Relaxed structures from a DFT study of interstitial H at the coincidence interface of Al3Sc(111) with O-terminated α-quartz SiO2(0001)

They can include metastable forms and reference structures, such as a clean host or a free molecule. Learned potentials proposed many of the starting structures, and made any amorphous part.

A slab (Al60HO48Sc20Si20, net moment 0.6 μB), relaxed in r2SCAN with the first 24 atoms held:
149
Lattice="8.6688 5.0049 0 -8.6688 5.0049 0 0 0 38.53" pbc="T T F"
Si -1.861 3.516 15.063
Si -6.321 6.066 15.087
Si 2.376 6.011 15.206
Si -1.43 8.113 15.268
O 2.099 2.583 15.479
O -2.145 4.993 15.578
O 1.904 7.372 15.944
O 7.324 4.431 16.205
O -1.459 2.54 16.318
O -6.461 5.19 16.513
O -0.917 7.055 16.489
O 2.559 5.065 16.567
Al 2.22 3.282 17.142
Al -2.137 5.674 17.226
Al 2.312 8.431 17.369
Sc 6.624 5.895 17.591
Al -0.446 3.307 17.721
Sc 0.767 5.935 17.681
Al -0.732 8.459 17.805
Al 0.95 0.931 17.948
Al -3.807 3.241 17.94
Al 5.022 3.236 17.925
Al 3.835 5.717 17.895
Sc -4.898 5.806 17.953
H -2.849 6.545 6.318
O -3.757 6.819 6.46
O 5.575 6.548 6.578
O 1.127 9.102 6.736
O 0.196 4.654 6.76
O 6.379 5.559 7.565
O 3.047 3.267 7.654
O 1.852 8.044 7.719
Si -4.384 7.178 7.878
O 1.749 2.653 7.952
Si 0.661 3.936 8.088
Si 5.171 6.485 8.144
Si 0.694 9.029 8.293
O 3.812 5.825 8.631
O -4.988 5.893 8.662
O -0.717 8.441 8.742
O -0.523 3.178 8.919
O -3.306 7.876 8.881
O 1.305 5.013 9.135
O -3.123 2.676 9.151
O -7.51 5.154 9.348
Si 2.667 5.58 9.732
Si -2.007 8.307 9.696
Si -6.046 5.666 9.843
Si -1.773 3.168 9.901
O 6.363 4.723 10.441
O 2.304 7.002 10.436
O -2.099 4.62 10.534
O 2.474 1.98 10.768
O -5.45 4.493 10.801
O -1.654 7.22 10.848
O 3.25 4.553 10.867
O -1.469 2.137 11.127
Si 2.857 8.093 11.473
Si 6.963 5.636 11.631
Si -1.726 5.788 11.568
Si 2.84 3.234 11.697
O 8.35 4.972 12.122
O 4.177 7.503 12.188
O -0.296 5.461 12.259
O 1.536 3.563 12.59
O 1.728 8.317 12.618
O 4.062 2.85 12.705
O -2.848 5.868 12.749
O 5.936 5.685 12.909
Si 0.578 9.249 13.229
Si 0.428 4.467 13.297
Si 4.846 6.758 13.432
Si -3.781 6.829 13.636
O -0.648 3.492 13.999
O -7.429 5.412 14.133
O -0.357 8.246 14.098
O 3.711 5.999 14.334
O -3.172 2.847 14.411
O 1.111 5.401 14.447
O -4.818 5.9 14.499
O -2.871 7.71 14.687
Sc -2.069 4.223 19.996
Al 2.33 6.654 20.022
Sc 0.826 9.113 20.046
Al -0.65 1.692 20.105
Al 0.844 4.216 20.102
Al 6.563 4.192 20.079
Al -0.626 6.667 20.102
Al 2.266 1.636 20.179
Al -4.955 4.17 20.239
Al -3.532 6.698 20.223
Al 5.188 6.651 20.173
Sc 3.682 4.128 20.252
Al -2.069 2.507 22.466
Sc 0.821 2.508 22.484
Al 3.711 2.48 22.54
Al -6.419 4.991 22.503
Al -3.508 4.983 22.506
Al -0.634 5.007 22.459
Al 2.239 5.01 22.502
Al 5.154 5.01 22.532
Al 8.045 5.012 22.474
Sc -2.064 7.524 22.487
Al 0.813 7.501 22.473
Sc 3.694 7.483 22.51
Al 0.812 0.84 24.848
Sc 0.812 5.846 24.849
Al -0.625 8.346 24.85
Al -3.523 3.337 24.856
Al -0.628 3.34 24.851
Al 2.249 3.338 24.87
Al 5.154 3.336 24.866
Sc -4.97 5.834 24.871
Al -2.074 5.849 24.855
Al 3.7 5.841 24.875
Sc 6.595 5.843 24.854
Al 2.253 8.338 24.865
Al -0.636 1.678 27.219
Al 2.256 1.672 27.232
Al -4.972 4.175 27.229
Sc -2.08 4.175 27.187
Al 0.802 4.186 27.244
Sc 3.693 4.172 27.231
Al 6.593 4.177 27.219
Al -3.521 6.678 27.218
Al -0.63 6.67 27.24
Al 2.244 6.669 27.25
Al 5.143 6.675 27.228
Sc 0.811 9.179 27.22
Sc 0.811 2.468 29.589
Al 3.702 2.514 29.591
Al -2.055 2.559 29.569
Al -6.434 4.95 29.625
Al -3.474 5.007 29.571
Al 5.078 5.025 29.625
Al 8.039 5.014 29.587
Sc -2.117 7.544 29.583
Sc 3.718 7.526 29.602
Al -0.622 5.02 29.67
Al 2.181 5.008 29.723
Al 0.768 7.461 29.722
Al 2.403 3.298 31.938
Sc -4.876 5.787 31.871
Sc 6.578 5.955 31.868
Al -0.6 8.503 31.929
Al 0.892 0.734 32.028
Al 5.088 3.473 32.03
Al 3.594 5.776 31.955
Al 2.139 8.305 31.951

A slab (Al60HO48Sc20Si20, net moment 1.6 μB), relaxed in r2SCAN with the first 24 atoms held:
149
Lattice="8.6688 5.0049 0 -8.6688 5.0049 0 0 0 38.53" pbc="T T F"
Si -1.861 3.516 15.063
Si -6.321 6.066 15.087
Si 2.376 6.011 15.206
Si -1.43 8.113 15.268
O 2.099 2.583 15.479
O -2.145 4.993 15.578
O 1.904 7.372 15.944
O 7.324 4.431 16.205
O -1.459 2.54 16.318
O -6.461 5.19 16.513
O -0.917 7.055 16.489
O 2.559 5.065 16.567
Al 2.22 3.282 17.142
Al -2.137 5.674 17.226
Al 2.312 8.431 17.369
Sc 6.624 5.895 17.591
Al -0.446 3.307 17.721
Sc 0.767 5.935 17.681
Al -0.732 8.459 17.805
Al 0.95 0.931 17.948
Al -3.807 3.241 17.94
Al 5.022 3.236 17.925
Al 3.835 5.717 17.895
Sc -4.898 5.806 17.953
O -3.627 6.89 6.495
O 5.614 6.521 6.591
O 0.318 4.59 6.687
O 1.132 9.073 6.746
O 3.016 3.186 7.556
O 6.41 5.556 7.609
O 1.836 8.016 7.744
Si -4.37 7.159 7.883
O 1.749 2.621 8.003
Si 0.679 3.916 8.086
Si 5.178 6.473 8.148
Si 0.675 9.011 8.296
O 3.818 5.802 8.624
O -4.994 5.88 8.665
O -0.739 8.431 8.748
O -0.551 3.215 8.882
O -3.35 7.869 8.94
O 1.305 5.028 9.095
O -3.139 2.673 9.156
O -7.522 5.138 9.349
Si 2.667 5.577 9.721
Si -2.021 8.302 9.709
Si -6.055 5.65 9.839
Si -1.786 3.174 9.89
O 2.304 6.989 10.437
O -2.106 4.619 10.539
O 6.356 4.719 10.455
O 2.458 1.958 10.776
O -5.456 4.48 10.799
O 3.227 4.531 10.847
O -1.649 7.219 10.862
O -1.449 2.135 11.102
Si 2.853 8.083 11.473
Si 6.971 5.641 11.627
Si -1.724 5.784 11.573
Si 2.835 3.216 11.694
O 8.356 4.976 12.12
O 4.175 7.496 12.188
O -0.291 5.449 12.253
O 1.541 3.553 12.599
O 1.724 8.307 12.618
O 4.067 2.843 12.694
O -2.842 5.861 12.758
O 5.951 5.702 12.911
Si 0.579 9.247 13.227
Si 0.431 4.46 13.298
Si 4.848 6.76 13.435
Si -3.779 6.827 13.635
O -0.648 3.489 14
O -7.425 5.407 14.133
O -0.358 8.246 14.097
O 3.714 5.997 14.336
O -3.177 2.853 14.414
O 1.112 5.4 14.446
O -4.817 5.903 14.5
O -2.872 7.712 14.687
Sc -2.069 4.223 19.997
Al 2.331 6.655 20.022
Sc 0.826 9.114 20.047
Al -0.65 1.692 20.104
Al 0.844 4.217 20.102
Al 6.563 4.192 20.079
Al -0.625 6.667 20.102
Al 2.266 1.637 20.179
Al -4.954 4.17 20.239
Al -3.531 6.698 20.222
Al 5.188 6.65 20.174
Sc 3.682 4.128 20.253
Al -2.068 2.507 22.467
Sc 0.82 2.508 22.484
Al 3.711 2.479 22.538
Al -6.419 4.991 22.502
Al -3.506 4.982 22.505
Al -0.634 5.006 22.461
Al 2.24 5.01 22.503
Al 5.154 5.009 22.533
Al 8.045 5.013 22.474
Sc -2.063 7.524 22.486
Al 0.813 7.5 22.473
Sc 3.695 7.483 22.511
Al 0.813 0.84 24.849
Al -0.624 8.347 24.847
Al -3.521 3.335 24.857
Al -0.628 3.339 24.854
Al 2.251 3.337 24.869
Al 5.153 3.336 24.864
Sc -4.969 5.831 24.868
Al -2.073 5.845 24.852
Sc 0.815 5.846 24.851
Al 3.701 5.841 24.877
Sc 6.596 5.844 24.854
Al 2.257 8.338 24.867
Al -0.639 1.674 27.226
Al 2.257 1.673 27.218
Al -4.971 4.173 27.234
Sc -2.08 4.172 27.196
Al 0.804 4.178 27.239
Sc 3.694 4.174 27.233
Al 6.591 4.177 27.21
Al -3.527 6.669 27.207
Al -0.628 6.665 27.228
Al 2.25 6.668 27.248
Al 5.144 6.675 27.235
Sc 0.808 9.181 27.223
Sc -2.123 7.519 29.53
Al -2.053 2.544 29.602
Sc 0.828 2.462 29.576
Al 3.703 2.514 29.59
Al -6.419 4.957 29.596
Al -3.479 5 29.58
Al 5.104 5.029 29.636
Al 8.046 5.002 29.617
Sc 3.713 7.528 29.616
Al -0.616 4.997 29.669
Al 2.187 5.008 29.726
Al 0.76 7.431 29.699
Al -0.634 8.358 31.831
Al 2.404 3.301 31.935
Sc -4.936 5.793 31.866
Al 3.598 5.768 31.945
Sc 6.631 5.898 31.924
Al 5.092 3.443 31.993
Al 2.096 8.309 31.969
Al 0.847 0.733 32.053
H -0.42 1.286 33.057

A slab (Al60HO48Sc20Si20, net moment 1.6 μB), relaxed in r2SCAN with the first 24 atoms held:
149
Lattice="8.6688 5.0049 0 -8.6688 5.0049 0 0 0 38.53" pbc="T T F"
Si -1.861 3.516 15.063
Si -6.321 6.066 15.087
Si 2.376 6.011 15.206
Si -1.43 8.113 15.268
O 2.099 2.583 15.479
O -2.145 4.993 15.578
O 1.904 7.372 15.944
O 7.324 4.431 16.205
O -1.459 2.54 16.318
O -6.461 5.19 16.513
O -0.917 7.055 16.489
O 2.559 5.065 16.567
Al 2.22 3.282 17.142
Al -2.137 5.674 17.226
Al 2.312 8.431 17.369
Sc 6.624 5.895 17.591
Al -0.446 3.307 17.721
Sc 0.767 5.935 17.681
Al -0.732 8.459 17.805
Al 0.95 0.931 17.948
Al -3.807 3.241 17.94
Al 5.022 3.236 17.925
Al 3.835 5.717 17.895
Sc -4.898 5.806 17.953
O -3.621 6.887 6.499
O 5.61 6.527 6.59
O 0.32 4.587 6.687
O 1.134 9.069 6.749
O 3.016 3.184 7.554
O 6.408 5.559 7.603
O 1.835 8.012 7.749
Si -4.369 7.158 7.884
O 1.749 2.62 8.003
Si 0.68 3.915 8.087
Si 5.178 6.474 8.147
Si 0.675 9.01 8.298
O 3.818 5.803 8.624
O -4.993 5.879 8.666
O -0.74 8.432 8.749
O -0.55 3.215 8.884
O -3.351 7.87 8.942
O 1.306 5.027 9.096
O -3.138 2.673 9.157
O -7.522 5.138 9.35
Si 2.667 5.577 9.722
Si -2.022 8.303 9.71
Si -6.055 5.65 9.84
Si -1.785 3.174 9.891
O 2.304 6.989 10.438
O -2.106 4.62 10.539
O 6.356 4.721 10.455
O 2.458 1.958 10.776
O -5.456 4.48 10.8
O 3.227 4.531 10.847
O -1.649 7.22 10.863
O -1.449 2.136 11.103
Si 2.853 8.083 11.474
Si 6.972 5.642 11.628
Si -1.724 5.785 11.573
Si 2.835 3.216 11.694
O 8.357 4.976 12.12
O 4.176 7.496 12.188
O -0.291 5.449 12.254
O 1.541 3.553 12.599
O 1.724 8.306 12.619
O 4.067 2.843 12.694
O -2.841 5.861 12.759
O 5.951 5.702 12.912
Si 0.579 9.247 13.227
Si 0.431 4.461 13.298
Si 4.848 6.76 13.435
Si -3.779 6.827 13.635
O -0.648 3.489 14
O -7.425 5.407 14.133
O -0.359 8.246 14.097
O 3.714 5.997 14.337
O -3.177 2.853 14.414
O 1.112 5.4 14.446
O -4.817 5.903 14.5
O -2.872 7.712 14.687
Sc -2.069 4.223 19.996
Al 2.33 6.654 20.023
Sc 0.826 9.113 20.046
Al -0.651 1.691 20.105
Al 0.844 4.216 20.101
Al 6.563 4.192 20.079
Al -0.626 6.667 20.101
Al 2.266 1.635 20.18
Al -4.955 4.169 20.24
Al -3.532 6.697 20.223
Al 5.187 6.651 20.174
Sc 3.681 4.127 20.251
Al -2.07 2.507 22.466
Sc 0.82 2.507 22.483
Al 3.711 2.479 22.538
Al -6.42 4.99 22.503
Al -3.508 4.982 22.507
Al -0.634 5.006 22.459
Al 2.239 5.01 22.501
Al 5.154 5.009 22.531
Al 8.045 5.012 22.472
Sc -2.064 7.524 22.486
Al 0.813 7.5 22.473
Sc 3.693 7.482 22.516
Al 0.81 0.839 24.846
Sc 0.815 5.848 24.847
Al -0.624 8.346 24.845
Al -3.525 3.335 24.862
Al -0.63 3.34 24.851
Al 2.25 3.339 24.866
Al 5.153 3.334 24.863
Sc -4.97 5.829 24.87
Al -2.073 5.847 24.855
Al 3.7 5.844 24.882
Sc 6.592 5.844 24.852
Al 2.257 8.336 24.873
Al -0.646 1.676 27.213
Al 2.256 1.67 27.222
Al -4.973 4.163 27.249
Sc -2.076 4.178 27.191
Al 0.804 4.192 27.235
Sc 3.692 4.165 27.225
Al 6.591 4.176 27.209
Al -3.527 6.669 27.212
Al -0.623 6.669 27.23
Al 5.133 6.679 27.248
Sc 0.805 9.18 27.214
Al 2.253 6.675 27.272
Sc 0.804 2.482 29.559
Al 3.701 2.521 29.59
Al -2.059 2.56 29.575
Al -6.437 4.981 29.59
Al -3.474 5.003 29.58
Al 5.103 5.006 29.591
Al 8.044 5.011 29.586
Sc -2.109 7.529 29.555
Al -0.62 5.02 29.668
Al 2.172 5.004 29.727
Al 0.761 7.455 29.727
Sc 3.715 7.523 29.728
Al 2.382 3.261 31.933
Al 3.703 5.551 31.912
Sc -4.911 5.785 31.859
Sc 6.561 5.93 31.854
Al -0.642 8.504 31.926
Al 2.004 8.511 31.911
Al 0.808 0.846 32.032
Al 5.144 3.344 32.029
H 3.463 7.374 31.988
